Relaxed surfaces of Hf2Sb (I4/mmm)

Miller indices refer to the conventional cell with roughly a = 4.1 Å, c = 15.3 Å. A slab's termination, or an adsorbate's site, needn't be the most stable one. Unless it was free, the lattice is the bulk crystal's, which may come from another functional.

A (001) slab (8 Hf and 4 Sb atoms), relaxed in PBEsol:
12
Lattice="4.0814 0 0 0 4.0814 0 0 0 28.0396" pbc="T T F"
Hf 0 0 7.902
Sb 2.041 2.041 7.863
Hf 2.041 0 10.159
Hf 0 2.041 10.159
Sb 2.041 2.041 12.331
Hf 0 0 12.834
Hf 2.041 2.041 15.206
Sb 0 0 15.708
Hf 2.041 0 17.88
Hf 0 2.041 17.88
Hf 2.041 2.041 20.137
Sb 0 0 20.176

A (112) slab (20 Hf and 10 Sb atoms), relaxed in PBEsol:
30
Lattice="5.772 0 0 0 8.2207 0 0 0 26.9991" pbc="T T F"
Sb 0 2.276 7.42
Hf 2.886 2.603 8.096
Hf 1.423 8.002 8.15
Hf 4.349 8.002 8.15
Sb 2.886 5.43 8.401
Hf 0 4.904 8.643
Hf 0 1.551 10.347
Sb 2.886 1.048 10.396
Hf 1.449 6.75 10.797
Hf 4.323 6.75 10.797
Hf 2.886 3.849 11.075
Sb 0 4.232 11.386
Sb 0 0.006 12.945
Hf 2.886 0.429 13.193
Hf 1.443 5.688 13.5
Hf 4.329 5.688 13.5
Hf 0 2.725 13.806
Sb 2.886 3.149 14.054
Sb 2.886 7.144 15.613
Hf 0 7.526 15.924
Hf 1.437 4.625 16.203
Hf 4.335 4.625 16.203
Sb 0 2.107 16.603
Hf 2.886 1.604 16.653
Hf 2.886 6.472 18.356
Sb 0 5.945 18.598
Hf 1.463 3.374 18.849
Hf 4.309 3.374 18.849
Hf 0 0.552 18.904
Sb 2.886 0.879 19.579

A (110) slab (20 Hf and 10 Sb atoms), relaxed in PBEsol with the first 12 atoms held:
30
Lattice="5.772 0 0 -2.886 7.6975 0 0 0 27.9871" pbc="T T F"
Sb 2.886 2.154 11.829
Hf 0 2.671 11.829
Hf 2.886 5.026 11.829
Sb 0 5.543 11.829
Hf 1.443 0 13.272
Hf 4.329 0 13.272
Sb 0 2.154 14.715
Hf 2.886 2.671 14.715
Hf 0 5.026 14.715
Sb 2.886 5.543 14.715
Hf 1.443 0 16.158
Hf 4.329 0 16.158
Hf 1.499 0 7.582
Hf 4.273 0 7.582
Sb 0 2.26 8.813
Sb 2.886 5.437 8.813
Hf 2.886 2.549 9.052
Hf 0 5.148 9.052
Hf 1.421 0 10.382
Hf 4.351 0 10.382
Sb 2.886 2.117 17.532
Sb 0 5.58 17.532
Hf 0 2.681 17.674
Hf 2.886 5.016 17.674
Hf 1.448 0 19.165
Hf 4.324 0 19.165
Hf 2.886 2.772 20.208
Hf 0 4.926 20.208
Sb 0 2.108 20.65
Sb 2.886 5.589 20.65

A (116) slab (24 Hf and 12 Sb atoms), relaxed in PBEsol:
36
Lattice="5.772 0 0 0 11.5851 0 0 0 26.6626" pbc="T T F"
Sb 2.886 3.885 7.605
Hf 0 3.672 7.9
Hf 1.431 6.366 8.628
Hf 4.341 6.366 8.628
Sb 0 8.914 9.019
Hf 2.886 1.552 9.563
Sb 0 1.426 9.7
Hf 2.886 8.884 9.837
Hf 1.449 4.043 10.403
Hf 4.323 4.043 10.403
Sb 2.886 6.463 11.222
Hf 0 7.012 11.352
Hf 0 10.55 11.405
Sb 2.886 11.036 11.685
Hf 1.442 1.913 12.369
Hf 4.331 1.913 12.369
Sb 0 4.458 12.981
Hf 2.886 8.54 13.166
Hf 2.886 4.646 13.497
Sb 0 8.729 13.682
Hf 1.442 11.274 14.294
Hf 4.331 11.274 14.294
Sb 2.886 2.151 14.977
Hf 0 2.637 15.258
Hf 0 6.175 15.31
Sb 2.886 6.724 15.441
Hf 1.449 9.143 16.259
Hf 4.323 9.143 16.259
Hf 2.886 4.302 16.826
Sb 0 0.175 16.963
Hf 2.886 0.049 17.1
Sb 0 4.273 17.644
Hf 1.431 6.821 18.035
Hf 4.341 6.821 18.035
Hf 0 9.515 18.763
Sb 2.886 9.301 19.058
